Relaxed structures from a DFT study of Co substituting for Al at the coincidence interface of RuAl(110) with Ti-terminated TiN(111)

They can include metastable forms and reference structures, such as a clean host or a free molecule. Learned potentials proposed many of the starting structures, and made any amorphous part.

A periodic cell (Al77CoN63Ru78Ti84, net moment 3 μB), relaxed in r2SCAN with the first 68 atoms held:
303
Lattice="-2.9827 8.4365 0 -17.8964 -4.2182 0 0.049 0.2962 22.4024" pbc="T T T"
N -12.57 -0.913 18.349
N -15.535 -0.338 18.343
N -14.607 4.693 18.337
N -14.542 -3.151 18.364
N -17.485 -2.55 18.403
N -9.612 -1.518 18.416
N -18.515 0.248 18.357
N -7.617 0.705 18.439
N -10.617 1.309 18.4
N -13.598 1.882 18.378
N -16.556 2.457 18.387
N -19.497 3.048 18.406
N -8.658 3.514 18.415
N -11.647 4.104 18.364
N -3.623 5.074 18.389
N -6.622 5.694 18.447
N -4.571 7.875 18.431
N -4.587 0.071 18.464
N -2.596 2.283 18.455
N -5.631 2.909 18.454
N -9.627 6.313 18.472
Ti -12.896 -2.577 19.523
Ti -15.791 -1.997 19.533
Ti -11.995 2.434 19.497
Ti -0.883 2.808 19.515
Ti -14.958 3.036 19.514
Ti -12.997 5.222 19.54
Ti -4.922 6.165 19.546
Ti -7.98 -0.923 19.558
Ti -10.929 -0.317 19.562
Ti -13.887 0.222 19.587
Ti -2.849 0.608 19.623
Ti -16.855 0.752 19.596
Ti -5.904 1.201 19.615
Ti -8.972 1.828 19.593
Ti -3.946 3.429 19.582
Ti -17.883 3.623 19.553
Ti -7.011 4.033 19.61
Ti -10.038 4.619 19.611
Ti -1.94 5.539 19.564
Ti -7.95 6.827 19.589
Ti -2.895 8.449 19.572
Ru -15.34 4.634 21.64
Ru -18.453 4.808 21.649
Ru -12.335 0.42 21.672
Ru -9.36 0.365 21.673
Ru -15.378 0.53 21.69
Ru -18.414 0.641 21.697
Ru -0.652 0.641 21.748
Ru -12.19 4.625 21.726
Ru -3.452 4.836 21.716
Ru -6.486 0.363 21.788
Ru -9.165 4.659 21.817
Ru -6.302 4.822 21.774
Al -10.859 -1.746 21.929
Al -13.932 -1.593 21.899
Al -17.003 -1.483 21.92
Ru -3.638 0.549 21.852
Al -13.752 2.548 21.922
Al -10.732 2.527 21.921
Al -16.845 2.63 21.941
Al -7.798 2.546 21.99
Al -4.996 2.647 22.024
Al -2.088 2.718 21.974
Al -19.919 2.755 21.967
Al -10.791 6.669 22.092
Al -4.99 6.977 22.1
Al -7.888 6.814 22.215
Al -16.955 -3.949 1.534
Ru -15.447 -1.877 1.534
Ru -12.425 -1.932 1.527
Al -16.936 0.249 1.507
Al -13.909 0.19 1.494
Al -10.909 0.16 1.511
Ru -15.399 2.311 1.54
Al -16.918 4.438 1.488
Al -13.889 4.384 1.505
Al -2.033 4.487 1.543
Ru -9.43 -1.957 1.602
Ru -18.444 -1.838 1.587
Al -7.959 0.178 1.604
Al -2.046 0.272 1.624
Ru -12.385 2.276 1.556
Ru -9.416 2.283 1.601
Ru -6.465 2.315 1.646
Ru -18.427 2.365 1.559
Ru -3.512 2.359 1.633
Al -10.887 4.369 1.601
Al -4.969 4.456 1.623
Ru -3.51 6.603 1.639
Al -5.018 0.222 1.678
Al -7.904 4.409 1.666
Ru -9.442 6.497 1.735
Ru -6.462 6.57 1.741
Al -13.926 -1.895 3.646
Ru -18.422 0.23 3.645
Ru -15.425 0.218 3.608
Ru -12.42 0.202 3.62
Ru -18.405 4.446 3.633
Ru -15.416 4.426 3.618
Al -16.921 -1.883 3.679
Al -10.938 -1.907 3.685
Ru -9.445 0.198 3.68
Ru -6.479 0.211 3.75
Ru -0.511 0.237 3.694
Al -19.895 2.342 3.722
Al -16.921 2.329 3.657
Al -13.918 2.314 3.658
Al -10.925 2.312 3.709
Al -2.011 2.337 3.742
Ru -12.431 4.413 3.667
Ru -9.445 4.42 3.737
Ru -3.49 4.451 3.71
Ru -3.496 0.229 3.755
Al -7.957 2.319 3.764
Al -4.983 2.332 3.781
Ru -6.459 4.439 3.755
Al -10.957 6.53 3.782
Al -7.961 6.544 3.84
Al -4.966 6.557 3.811
Al -16.923 0.207 5.702
Al -13.93 0.22 5.677
Al -10.934 0.234 5.739
Al -16.906 4.431 5.734
Ru -18.394 -1.913 5.821
Ru -15.412 -1.903 5.763
Ru -12.428 -1.89 5.769
Ru -9.464 -1.881 5.845
Al -7.973 0.231 5.835
Al -1.984 0.209 5.836
Ru -18.4 2.31 5.803
Ru -15.436 2.329 5.755
Ru -12.447 2.351 5.782
Al -19.876 4.424 5.773
Al -13.934 4.443 5.751
Al -1.994 4.419 5.791
Al -10.969 4.451 5.815
Al -4.982 0.223 5.87
Ru -6.477 2.337 5.896
Ru -3.484 2.316 5.882
Ru -9.459 2.35 5.853
Al -7.975 4.449 5.859
Al -4.972 4.432 5.855
Ru -6.466 6.547 5.909
Ru -3.468 6.53 5.869
Ru -9.472 6.561 5.902
Al -13.885 -1.901 7.83
Ru -15.432 0.186 7.772
Ru -12.452 0.266 7.783
Al -13.993 2.337 7.835
Al -16.859 -1.952 7.893
Al -10.953 -1.84 7.91
Ru -18.378 0.157 7.875
Ru -0.456 0.16 7.928
Ru -9.478 0.288 7.925
Al -16.917 2.305 7.888
Al -11.011 2.397 7.91
Ru -18.364 4.402 7.881
Ru -15.399 4.44 7.881
Ru -3.458 0.199 7.981
Ru -6.484 0.256 7.989
Al -19.852 2.274 7.97
Al -4.972 2.322 8.025
Al -1.949 2.271 7.98
Al -8.002 2.381 8.012
Ru -6.494 4.45 7.974
Ru -3.461 4.394 7.953
Ru -12.516 4.479 7.965
Ru -9.52 4.486 7.962
Al -4.952 6.511 8.007
Al -10.989 6.601 8.005
Al -7.983 6.568 8.021
Al -13.96 0.258 9.697
Al -16.843 0.087 9.817
Al -11.068 0.4 9.828
Al -19.744 4.339 9.94
Al -1.916 4.299 9.947
Al -16.829 4.417 9.893
Al -1.851 0.102 9.996
Al -4.923 0.211 10.018
Al -7.992 0.371 9.994
Al -4.991 4.427 9.972
Al -11.114 4.543 10.015
Al -8.094 4.509 9.993
Co -14.054 4.561 10.038
Ru -15.207 -1.923 10.062
Ru -12.373 -1.746 10.105
Ru -15.512 2.275 10.129
Ru -12.703 2.433 10.086
Ru -18.199 -2.021 10.166
Ru -9.526 -1.734 10.238
Ru -18.378 2.217 10.196
Ru -9.66 2.431 10.189
Ru -3.42 6.414 10.217
Ru -6.463 6.522 10.225
Ru -9.512 6.639 10.241
Ru -3.386 2.248 10.265
Ru -6.5 2.427 10.277
Ti -12.943 -2.585 12.293
Ti -16.004 -1.99 12.29
Ti -10.862 -0.473 12.348
Ti -13.88 0.224 12.321
Ti -11.791 2.428 12.284
Ti -1.043 2.825 12.344
Ti -14.823 3.021 12.299
Ti -17.891 3.626 12.331
Ti -12.868 5.204 12.309
Ti -1.999 5.736 12.349
Ti -4.982 6.304 12.32
Ti -7.95 6.832 12.328
Ti -7.926 -1.075 12.351
Ti -3.064 0.615 12.382
Ti -16.91 0.895 12.369
Ti -5.958 1.193 12.391
Ti -8.838 1.829 12.374
Ti -3.953 3.431 12.362
Ti -6.88 4.017 12.398
Ti -9.84 4.615 12.424
Ti -3.058 8.466 12.399
N -14.263 -1.455 13.446
N -12.207 0.736 13.434
N -11.233 -2.096 13.467
N -17.263 -0.818 13.481
N -9.24 0.131 13.497
N -1.369 1.169 13.511
N -15.21 1.356 13.463
N -4.312 1.768 13.55
N -18.212 1.98 13.524
N -10.188 2.947 13.548
N -13.177 3.536 13.491
N -2.339 4.009 13.507
N -16.203 4.146 13.451
N -5.281 4.597 13.526
N -19.24 4.772 13.458
N -8.237 5.171 13.537
N -11.218 5.74 13.512
N -6.284 -0.472 13.564
N -7.229 2.36 13.577
N -3.322 6.807 13.557
N -6.302 7.392 13.572
Ti -14.586 -3.135 14.643
Ti -17.562 -2.522 14.686
Ti -9.573 -1.551 14.698
Ti -12.57 -0.937 14.669
Ti -15.568 -0.322 14.666
Ti -18.566 0.3 14.701
Ti -7.614 0.673 14.743
Ti -10.57 1.271 14.686
Ti -13.539 1.862 14.652
Ti -2.643 2.297 14.721
Ti -16.53 2.49 14.677
Ti -19.522 3.115 14.705
Ti -11.564 4.088 14.721
Ti -14.567 4.697 14.675
Ti -3.639 5.134 14.716
Ti -6.616 5.709 14.724
Ti -9.576 6.293 14.731
Ti -4.631 7.931 14.748
Ti -4.641 0.084 14.77
Ti -5.606 2.892 14.758
Ti -8.57 3.496 14.765
N -12.905 -2.607 15.906
N -15.882 -2.004 15.92
N -10.919 -0.394 15.932
N -13.899 0.204 15.907
N -16.878 0.806 15.926
N -11.91 2.41 15.931
N -14.892 3.01 15.913
N -17.872 3.624 15.931
N -12.907 5.232 15.934
N -7.934 -0.992 15.979
N -2.971 0.623 15.993
N -5.948 1.224 16.007
N -8.928 1.818 15.977
N -0.976 2.822 15.954
N -3.963 3.43 15.982
N -6.943 4.041 15.999
N -9.925 4.639 15.98
N -1.969 5.637 15.957
N -4.956 6.249 15.987
N -7.935 6.848 16.005
N -2.963 8.451 15.959
Ti -14.212 -1.467 17.143
Ti -13.265 3.556 17.147
Ti -11.24 -2.058 17.17
Ti -17.205 -0.876 17.166
Ti -6.281 -0.451 17.24
Ti -9.28 0.163 17.213
Ti -12.26 0.758 17.18
Ti -1.291 1.14 17.227
Ti -15.221 1.344 17.189
Ti -18.197 1.921 17.197
Ti -7.27 2.355 17.241
Ti -10.272 2.961 17.189
Ti -2.312 3.941 17.208
Ti -16.23 4.162 17.154
Ti -5.304 4.565 17.236
Ti -19.193 4.759 17.192
Ti -11.268 5.78 17.223
Ti -3.269 6.755 17.213
Ti -6.265 7.377 17.247
Ti -4.267 1.754 17.271
Ti -8.296 5.192 17.259

A periodic cell (Al77CoN63Ru78Ti84, net moment 3 μB), relaxed in r2SCAN with the first 68 atoms held:
303
Lattice="-2.9827 8.4365 0 -17.8964 -4.2182 0 0.049 0.2962 22.4024" pbc="T T T"
N -12.57 -0.913 18.349
N -15.535 -0.338 18.343
N -14.607 4.693 18.337
N -14.542 -3.151 18.364
N -17.485 -2.55 18.403
N -9.612 -1.518 18.416
N -18.515 0.248 18.357
N -7.617 0.705 18.439
N -10.617 1.309 18.4
N -13.598 1.882 18.378
N -16.556 2.457 18.387
N -19.497 3.048 18.406
N -8.658 3.514 18.415
N -11.647 4.104 18.364
N -3.623 5.074 18.389
N -6.622 5.694 18.447
N -4.571 7.875 18.431
N -4.587 0.071 18.464
N -2.596 2.283 18.455
N -5.631 2.909 18.454
N -9.627 6.313 18.472
Ti -12.896 -2.577 19.523
Ti -15.791 -1.997 19.533
Ti -11.995 2.434 19.497
Ti -0.883 2.808 19.515
Ti -14.958 3.036 19.514
Ti -12.997 5.222 19.54
Ti -4.922 6.165 19.546
Ti -7.98 -0.923 19.558
Ti -10.929 -0.317 19.562
Ti -13.887 0.222 19.587
Ti -2.849 0.608 19.623
Ti -16.855 0.752 19.596
Ti -5.904 1.201 19.615
Ti -8.972 1.828 19.593
Ti -3.946 3.429 19.582
Ti -17.883 3.623 19.553
Ti -7.011 4.033 19.61
Ti -10.038 4.619 19.611
Ti -1.94 5.539 19.564
Ti -7.95 6.827 19.589
Ti -2.895 8.449 19.572
Ru -15.34 4.634 21.64
Ru -18.453 4.808 21.649
Ru -12.335 0.42 21.672
Ru -9.36 0.365 21.673
Ru -15.378 0.53 21.69
Ru -18.414 0.641 21.697
Ru -0.652 0.641 21.748
Ru -12.19 4.625 21.726
Ru -3.452 4.836 21.716
Ru -6.486 0.363 21.788
Ru -9.165 4.659 21.817
Ru -6.302 4.822 21.774
Al -10.859 -1.746 21.929
Al -13.932 -1.593 21.899
Al -17.003 -1.483 21.92
Ru -3.638 0.549 21.852
Al -13.752 2.548 21.922
Al -10.732 2.527 21.921
Al -16.845 2.63 21.941
Al -7.798 2.546 21.99
Al -4.996 2.647 22.024
Al -2.088 2.718 21.974
Al -19.919 2.755 21.967
Al -10.791 6.669 22.092
Al -4.99 6.977 22.1
Al -7.888 6.814 22.215
Al -16.952 -3.95 1.534
Ru -15.445 -1.878 1.534
Ru -12.422 -1.934 1.527
Al -16.934 0.247 1.507
Al -13.907 0.189 1.493
Al -10.906 0.158 1.511
Ru -15.397 2.31 1.54
Al -16.916 4.436 1.489
Al -13.888 4.381 1.505
Al -2.031 4.485 1.543
Ru -9.429 -1.96 1.604
Ru -18.443 -1.839 1.587
Al -7.956 0.176 1.605
Al -2.045 0.27 1.625
Ru -12.383 2.273 1.555
Ru -9.413 2.28 1.601
Ru -6.463 2.314 1.646
Ru -18.425 2.364 1.561
Ru -3.511 2.357 1.634
Al -10.884 4.367 1.601
Al -4.967 4.455 1.624
Ru -3.508 6.602 1.639
Al -5.017 0.22 1.68
Al -7.903 4.407 1.666
Ru -9.441 6.496 1.735
Ru -6.46 6.568 1.74
Al -13.92 -1.899 3.646
Ru -18.418 0.227 3.645
Ru -15.42 0.211 3.607
Ru -12.417 0.202 3.618
Ru -18.401 4.442 3.634
Ru -15.411 4.423 3.62
Al -16.918 -1.888 3.679
Al -10.935 -1.908 3.687
Ru -9.44 0.198 3.681
Ru -0.508 0.234 3.694
Al -19.891 2.339 3.723
Al -16.914 2.325 3.66
Al -13.916 2.311 3.657
Al -10.922 2.31 3.709
Al -2.008 2.334 3.742
Ru -12.429 4.411 3.667
Ru -9.44 4.417 3.737
Ru -3.486 4.449 3.71
Ru -6.475 0.205 3.752
Ru -3.493 0.227 3.756
Al -7.951 2.316 3.767
Al -4.98 2.328 3.781
Ru -6.456 4.435 3.755
Al -10.953 6.528 3.784
Al -7.956 6.541 3.839
Al -4.964 6.554 3.811
Al -16.918 0.2 5.704
Al -13.924 0.215 5.677
Al -10.925 0.228 5.739
Al -16.901 4.425 5.736
Ru -18.39 -1.917 5.821
Ru -15.405 -1.91 5.76
Ru -12.423 -1.888 5.77
Ru -9.456 -1.882 5.845
Al -7.964 0.231 5.838
Al -1.98 0.205 5.836
Ru -18.395 2.305 5.805
Ru -15.426 2.319 5.762
Ru -12.444 2.343 5.779
Al -19.872 4.42 5.774
Al -13.927 4.439 5.755
Al -10.958 4.445 5.81
Al -1.989 4.414 5.792
Al -4.981 0.217 5.873
Ru -6.469 2.333 5.9
Ru -3.48 2.312 5.882
Ru -9.453 2.351 5.855
Al -7.973 4.444 5.863
Al -4.966 4.429 5.853
Ru -9.463 6.549 5.905
Ru -6.462 6.542 5.909
Ru -3.463 6.527 5.869
Al -13.882 -1.907 7.838
Ru -15.419 0.184 7.773
Ru -12.442 0.253 7.782
Al -13.975 2.346 7.848
Al -16.852 -1.954 7.891
Al -10.939 -1.862 7.91
Ru -18.372 0.152 7.875
Ru -0.455 0.156 7.928
Ru -9.473 0.278 7.926
Al -16.912 2.299 7.892
Al -11.004 2.374 7.905
Ru -18.366 4.395 7.882
Ru -15.409 4.439 7.869
Ru -12.443 4.473 7.937
Ru -3.453 0.194 7.981
Ru -6.473 0.253 8
Al -19.849 2.268 7.971
Al -4.965 2.32 8.027
Al -1.946 2.267 7.98
Al -7.995 2.375 8.007
Ru -6.492 4.447 7.969
Ru -3.458 4.391 7.953
Ru -9.542 4.48 8.007
Al -4.947 6.507 8.007
Al -10.974 6.605 8.001
Al -7.98 6.562 8.021
Al -13.939 0.237 9.699
Al -16.837 0.072 9.816
Al -11.047 0.394 9.834
Al -19.743 4.331 9.942
Al -1.911 4.297 9.947
Al -16.831 4.4 9.891
Al -14.03 4.512 9.93
Al -1.846 0.099 9.998
Al -4.913 0.211 10.022
Al -7.994 0.372 9.995
Al -4.993 4.423 9.971
Al -8.071 4.509 9.997
Ru -15.205 -1.938 10.065
Ru -12.353 -1.746 10.126
Ru -15.516 2.225 10.137
Ru -12.646 2.425 10.091
Co -11.113 4.554 10.107
Ru -18.197 -2.026 10.166
Ru -9.474 -1.75 10.222
Ru -18.374 2.213 10.198
Ru -9.659 2.453 10.176
Ru -3.419 6.407 10.219
Ru -6.459 6.523 10.222
Ru -9.519 6.623 10.244
Ru -3.381 2.247 10.264
Ru -6.496 2.421 10.274
Ti -12.949 -2.584 12.299
Ti -16.005 -1.99 12.292
Ti -13.884 0.23 12.321
Ti -11.801 2.423 12.302
Ti -1.045 2.824 12.342
Ti -14.824 3.022 12.302
Ti -17.892 3.628 12.332
Ti -12.85 5.219 12.318
Ti -2.002 5.736 12.35
Ti -4.984 6.305 12.319
Ti -7.957 6.83 12.323
Ti -7.924 -1.064 12.351
Ti -10.871 -0.468 12.353
Ti -3.065 0.615 12.382
Ti -16.917 0.891 12.367
Ti -5.961 1.197 12.389
Ti -8.843 1.831 12.36
Ti -3.955 3.432 12.361
Ti -6.884 4.022 12.406
Ti -9.862 4.618 12.374
Ti -3.059 8.466 12.4
N -14.268 -1.452 13.449
N -12.21 0.735 13.443
N -11.235 -2.09 13.472
N -17.266 -0.819 13.483
N -9.244 0.134 13.495
N -1.371 1.169 13.512
N -15.214 1.361 13.465
N -4.314 1.769 13.549
N -18.215 1.981 13.525
N -10.193 2.952 13.541
N -13.175 3.539 13.492
N -2.34 4.008 13.507
N -16.205 4.146 13.457
N -5.284 4.598 13.525
N -19.242 4.773 13.46
N -8.245 5.174 13.531
N -11.221 5.741 13.511
N -6.286 -0.471 13.562
N -7.234 2.362 13.572
N -3.324 6.807 13.558
N -6.305 7.392 13.57
Ti -14.587 -3.135 14.642
Ti -17.564 -2.521 14.687
Ti -9.575 -1.545 14.704
Ti -12.571 -0.933 14.67
Ti -15.572 -0.322 14.667
Ti -18.569 0.301 14.701
Ti -7.617 0.677 14.739
Ti -10.569 1.272 14.688
Ti -13.54 1.862 14.655
Ti -2.645 2.296 14.721
Ti -16.533 2.492 14.675
Ti -19.525 3.115 14.707
Ti -11.562 4.091 14.722
Ti -14.564 4.699 14.671
Ti -3.641 5.133 14.716
Ti -6.614 5.713 14.726
Ti -9.578 6.29 14.726
Ti -4.632 7.932 14.747
Ti -4.644 0.084 14.768
Ti -5.609 2.893 14.758
Ti -8.576 3.498 14.755
N -12.905 -2.606 15.907
N -15.883 -2.004 15.921
N -10.92 -0.392 15.933
N -13.902 0.205 15.908
N -16.88 0.806 15.926
N -11.911 2.412 15.932
N -14.893 3.012 15.914
N -17.873 3.625 15.931
N -12.909 5.234 15.935
N -7.933 -0.991 15.978
N -2.973 0.623 15.993
N -5.95 1.225 16.005
N -8.929 1.821 15.975
N -0.978 2.823 15.954
N -3.965 3.43 15.982
N -6.947 4.042 15.996
N -9.925 4.64 15.977
N -1.971 5.637 15.957
N -4.96 6.248 15.987
N -7.937 6.848 16.003
N -2.965 8.451 15.96
Ti -14.214 -1.466 17.144
Ti -13.266 3.557 17.148
Ti -11.241 -2.058 17.171
Ti -17.206 -0.876 17.167
Ti -6.283 -0.451 17.239
Ti -9.281 0.163 17.212
Ti -12.26 0.758 17.181
Ti -1.291 1.14 17.228
Ti -15.222 1.345 17.189
Ti -18.197 1.922 17.198
Ti -7.271 2.355 17.24
Ti -10.272 2.962 17.187
Ti -2.313 3.941 17.207
Ti -16.231 4.162 17.155
Ti -5.305 4.564 17.237
Ti -19.193 4.759 17.193
Ti -11.268 5.779 17.222
Ti -3.271 6.754 17.212
Ti -6.265 7.377 17.246
Ti -4.268 1.754 17.271
Ti -8.297 5.192 17.256

A periodic cell (Al77CoN63Ru78Ti84, net moment 2.6 μB), relaxed in r2SCAN with the first 68 atoms held:
303
Lattice="-2.9827 8.4365 0 -17.8964 -4.2182 0 0.049 0.2962 22.4024" pbc="T T T"
N -12.57 -0.913 18.349
N -15.535 -0.338 18.343
N -14.607 4.693 18.337
N -14.542 -3.151 18.364
N -17.485 -2.55 18.403
N -9.612 -1.518 18.416
N -18.515 0.248 18.357
N -7.617 0.705 18.439
N -10.617 1.309 18.4
N -13.598 1.882 18.378
N -16.556 2.457 18.387
N -19.497 3.048 18.406
N -8.658 3.514 18.415
N -11.647 4.104 18.364
N -3.623 5.074 18.389
N -6.622 5.694 18.447
N -4.571 7.875 18.431
N -4.587 0.071 18.464
N -2.596 2.283 18.455
N -5.631 2.909 18.454
N -9.627 6.313 18.472
Ti -12.896 -2.577 19.523
Ti -15.791 -1.997 19.533
Ti -11.995 2.434 19.497
Ti -0.883 2.808 19.515
Ti -14.958 3.036 19.514
Ti -12.997 5.222 19.54
Ti -4.922 6.165 19.546
Ti -7.98 -0.923 19.558
Ti -10.929 -0.317 19.562
Ti -13.887 0.222 19.587
Ti -2.849 0.608 19.623
Ti -16.855 0.752 19.596
Ti -5.904 1.201 19.615
Ti -8.972 1.828 19.593
Ti -3.946 3.429 19.582
Ti -17.883 3.623 19.553
Ti -7.011 4.033 19.61
Ti -10.038 4.619 19.611
Ti -1.94 5.539 19.564
Ti -7.95 6.827 19.589
Ti -2.895 8.449 19.572
Ru -15.34 4.634 21.64
Ru -18.453 4.808 21.649
Ru -12.335 0.42 21.672
Ru -9.36 0.365 21.673
Ru -15.378 0.53 21.69
Ru -18.414 0.641 21.697
Ru -0.652 0.641 21.748
Ru -12.19 4.625 21.726
Ru -3.452 4.836 21.716
Ru -6.486 0.363 21.788
Ru -9.165 4.659 21.817
Ru -6.302 4.822 21.774
Al -10.859 -1.746 21.929
Al -13.932 -1.593 21.899
Al -17.003 -1.483 21.92
Ru -3.638 0.549 21.852
Al -13.752 2.548 21.922
Al -10.732 2.527 21.921
Al -16.845 2.63 21.941
Al -7.798 2.546 21.99
Al -4.996 2.647 22.024
Al -2.088 2.718 21.974
Al -19.919 2.755 21.967
Al -10.791 6.669 22.092
Al -4.99 6.977 22.1
Al -7.888 6.814 22.215
Al -16.956 -3.957 1.535
Ru -15.449 -1.885 1.534
Ru -12.425 -1.941 1.525
Al -16.936 0.241 1.507
Al -13.91 0.182 1.492
Al -10.908 0.151 1.51
Ru -15.399 2.303 1.542
Al -16.918 4.43 1.489
Al -13.889 4.375 1.505
Al -2.033 4.479 1.545
Ru -9.429 -1.969 1.601
Ru -18.445 -1.846 1.588
Al -7.957 0.169 1.602
Al -2.047 0.264 1.626
Ru -12.385 2.266 1.556
Ru -9.416 2.273 1.601
Ru -6.464 2.306 1.647
Ru -3.512 2.35 1.634
Ru -18.427 2.356 1.561
Al -10.885 4.361 1.601
Al -4.97 4.447 1.626
Ru -3.51 6.594 1.64
Al -5.018 0.213 1.679
Al -7.904 4.401 1.667
Ru -9.441 6.488 1.735
Ru -6.461 6.561 1.74
Al -13.926 -1.914 3.644
Ru -18.422 0.213 3.647
Ru -15.425 0.198 3.607
Ru -12.421 0.186 3.614
Ru -18.407 4.428 3.634
Ru -15.416 4.407 3.62
Al -16.923 -1.901 3.681
Al -10.94 -1.925 3.68
Ru -9.444 0.183 3.674
Ru -6.478 0.193 3.749
Ru -0.513 0.221 3.696
Al -19.896 2.325 3.724
Al -16.92 2.311 3.661
Al -13.918 2.297 3.659
Al -10.926 2.296 3.709
Al -2.014 2.32 3.745
Ru -12.431 4.397 3.668
Ru -9.442 4.401 3.739
Ru -3.49 4.435 3.714
Ru -3.497 0.213 3.757
Al -7.955 2.302 3.768
Al -4.983 2.314 3.783
Ru -6.458 4.418 3.76
Al -10.953 6.511 3.78
Al -7.958 6.524 3.839
Al -4.968 6.539 3.812
Al -16.924 0.181 5.707
Al -13.931 0.195 5.677
Al -10.931 0.207 5.733
Al -16.909 4.406 5.734
Al -13.935 4.419 5.75
Ru -18.397 -1.936 5.824
Ru -15.413 -1.929 5.761
Ru -12.43 -1.909 5.763
Ru -9.464 -1.896 5.833
Al -7.968 0.206 5.83
Al -1.989 0.185 5.84
Ru -18.401 2.286 5.806
Ru -15.433 2.299 5.761
Ru -12.448 2.318 5.782
Al -19.88 4.401 5.775
Al -10.959 4.425 5.811
Al -1.996 4.395 5.798
Al -4.986 0.197 5.877
Ru -9.46 2.318 5.856
Ru -6.474 2.304 5.906
Ru -3.488 2.292 5.886
Al -7.975 4.422 5.861
Al -4.974 4.407 5.859
Ru -9.465 6.54 5.902
Ru -6.466 6.521 5.912
Ru -3.47 6.507 5.871
Al -13.887 -1.928 7.834
Ru -15.427 0.158 7.778
Ru -12.439 0.232 7.777
Al -13.989 2.317 7.848
Al -16.861 -1.979 7.894
Al -10.946 -1.883 7.898
Ru -18.379 0.129 7.881
Ru -0.466 0.132 7.93
Ru -9.444 0.249 7.935
Al -16.919 2.273 7.894
Al -11.003 2.358 7.911
Ru -18.377 4.371 7.882
Ru -15.425 4.416 7.867
Ru -12.478 4.443 7.912
Ru -6.519 0.221 8.027
Ru -3.472 0.173 7.987
Al -19.858 2.242 7.973
Al -1.955 2.244 7.984
Al -4.982 2.29 8.032
Al -8.003 2.35 8.011
Ru -6.493 4.421 7.983
Ru -3.469 4.365 7.959
Ru -9.506 4.45 7.973
Al -7.985 6.542 8.019
Al -4.957 6.484 8.009
Al -10.983 6.551 7.985
Al -13.945 0.202 9.698
Al -16.847 0.038 9.827
Al -11.041 0.352 9.819
Al -19.75 4.302 9.943
Al -16.835 4.371 9.892
Al -14.033 4.472 9.922
Al -1.857 0.072 9.999
Al -4.934 0.187 10.034
Al -1.923 4.272 9.952
Al -5.01 4.389 9.982
Al -11.115 4.485 9.996
Al -8.088 4.478 10.002
Ru -15.21 -1.969 10.065
Ru -12.357 -1.782 10.119
Co -8.008 0.312 10.079
Ru -15.53 2.197 10.146
Ru -12.671 2.356 10.091
Ru -18.211 -2.058 10.173
Ru -9.485 -1.761 10.199
Ru -18.383 2.185 10.2
Ru -9.63 2.375 10.17
Ru -3.429 6.38 10.219
Ru -6.468 6.499 10.225
Ru -9.528 6.62 10.226
Ru -3.395 2.226 10.268
Ru -6.553 2.363 10.269
Ti -12.956 -2.579 12.297
Ti -16.005 -1.987 12.292
Ti -7.92 -1.035 12.326
Ti -13.89 0.234 12.323
Ti -11.795 2.442 12.297
Ti -1.039 2.829 12.345
Ti -14.828 3.025 12.303
Ti -17.896 3.632 12.336
Ti -12.859 5.239 12.308
Ti -2 5.738 12.347
Ti -4.981 6.305 12.318
Ti -7.95 6.834 12.322
Ti -10.877 -0.448 12.354
Ti -3.059 0.617 12.381
Ti -16.913 0.898 12.37
Ti -5.943 1.218 12.4
Ti -8.827 1.839 12.363
Ti -3.949 3.439 12.366
Ti -6.87 4.027 12.404
Ti -9.844 4.63 12.408
Ti -3.061 8.468 12.401
N -12.209 0.748 13.439
N -16.26 -3.66 13.462
N -11.235 -2.081 13.469
N -14.268 -1.447 13.451
N -17.265 -0.815 13.485
N -6.284 -0.458 13.55
N -9.236 0.145 13.487
N -1.368 1.172 13.514
N -15.213 1.366 13.469
N -18.214 1.985 13.528
N -10.188 2.959 13.54
N -13.176 3.547 13.49
N -2.335 4.011 13.51
N -16.207 4.151 13.457
N -5.277 4.602 13.531
N -8.238 5.177 13.532
N -11.221 5.755 13.497
N -4.303 1.774 13.555
N -7.23 2.37 13.579
N -3.322 6.81 13.559
N -6.303 7.396 13.571
Ti -14.586 -3.131 14.643
Ti -17.562 -2.518 14.688
Ti -9.569 -1.539 14.694
Ti -12.57 -0.926 14.67
Ti -15.571 -0.318 14.668
Ti -18.566 0.306 14.703
Ti -7.612 0.681 14.738
Ti -10.566 1.281 14.687
Ti -13.539 1.866 14.653
Ti -2.643 2.299 14.723
Ti -16.531 2.496 14.678
Ti -19.524 3.117 14.708
Ti -11.563 4.103 14.715
Ti -14.566 4.705 14.667
Ti -3.639 5.136 14.716
Ti -6.615 5.714 14.725
Ti -9.582 6.304 14.72
Ti -4.632 7.933 14.749
Ti -4.642 0.086 14.772
Ti -5.605 2.899 14.763
Ti -8.57 3.502 14.761
N -12.904 -2.603 15.906
N -15.883 -2.002 15.922
N -10.919 -0.387 15.93
N -13.9 0.21 15.908
N -16.879 0.809 15.928
N -11.91 2.419 15.929
N -14.892 3.017 15.913
N -17.873 3.627 15.932
N -12.907 5.239 15.931
N -7.933 -0.988 15.976
N -2.971 0.625 15.993
N -5.948 1.227 16.007
N -8.928 1.825 15.975
N -0.976 2.825 15.956
N -3.962 3.433 15.985
N -6.944 4.045 15.999
N -9.926 4.646 15.976
N -1.969 5.639 15.959
N -4.957 6.251 15.988
N -7.936 6.851 16.003
N -2.964 8.453 15.96
Ti -14.212 -1.464 17.144
Ti -13.265 3.558 17.147
Ti -11.239 -2.056 17.167
Ti -17.205 -0.874 17.168
Ti -6.282 -0.45 17.239
Ti -9.281 0.166 17.211
Ti -12.259 0.761 17.181
Ti -1.29 1.141 17.229
Ti -15.221 1.347 17.189
Ti -18.196 1.923 17.198
Ti -7.271 2.356 17.24
Ti -10.273 2.963 17.189
Ti -2.312 3.942 17.208
Ti -16.23 4.164 17.155
Ti -5.304 4.566 17.238
Ti -19.193 4.76 17.193
Ti -11.268 5.781 17.222
Ti -3.269 6.755 17.214
Ti -6.265 7.379 17.247
Ti -4.267 1.754 17.272
Ti -8.297 5.195 17.255
